Relaxed structures from a DFT study of gaseous MoCl2(OMe); name: dichloro(methoxo)molybdenum

They can include metastable forms and fragments. An ion may have rearranged or come apart. Learned potentials proposed many of the starting structures.

The neutral form of MoCl2(OMe) (1 C, 2 Cl, 3 H, 1 Mo and 1 O atoms, quartet), relaxed in ωB97X-D3(BJ):
8
pbc="F F F"
Mo -1.544 0.216 0.025
Cl -2.69 -1.676 0.527
Cl -2.165 2.26 0.787
C 1.335 -0.17 -0.236
O 0.069 0.054 -0.847
H 1.993 0.669 -0.472
H 1.759 -1.093 -0.636
H 1.245 -0.26 0.852

The cation of MoCl2(OMe) (1 C, 2 Cl, 3 H, 1 Mo and 1 O atoms, charge +1, triplet), relaxed in ωB97X-D3(BJ):
8
pbc="F F F"
Mo -1.63 -0.059 0.079
Cl -2.751 -1.9 0.437
Cl -2.909 1.695 -0.169
C 1.557 0.055 -0.077
O 0.108 0.001 -0.004
H 1.812 0.758 -0.867
H 1.909 -0.952 -0.293
H 1.904 0.403 0.894

The anion of MoCl2(OMe) (1 C, 2 Cl, 3 H, 1 Mo and 1 O atoms, charge -1, quintet), relaxed in ωB97X-D3(BJ):
8
pbc="F F F"
Mo -1.7 -0.19 0.218
Cl -3.428 -1.873 0.099
Cl -1.149 2.117 0.689
C 1.285 0.015 -0.199
O 0.129 -0.764 -0.229
H 1.23 0.871 -0.888
H 2.148 -0.603 -0.492
H 1.486 0.427 0.801
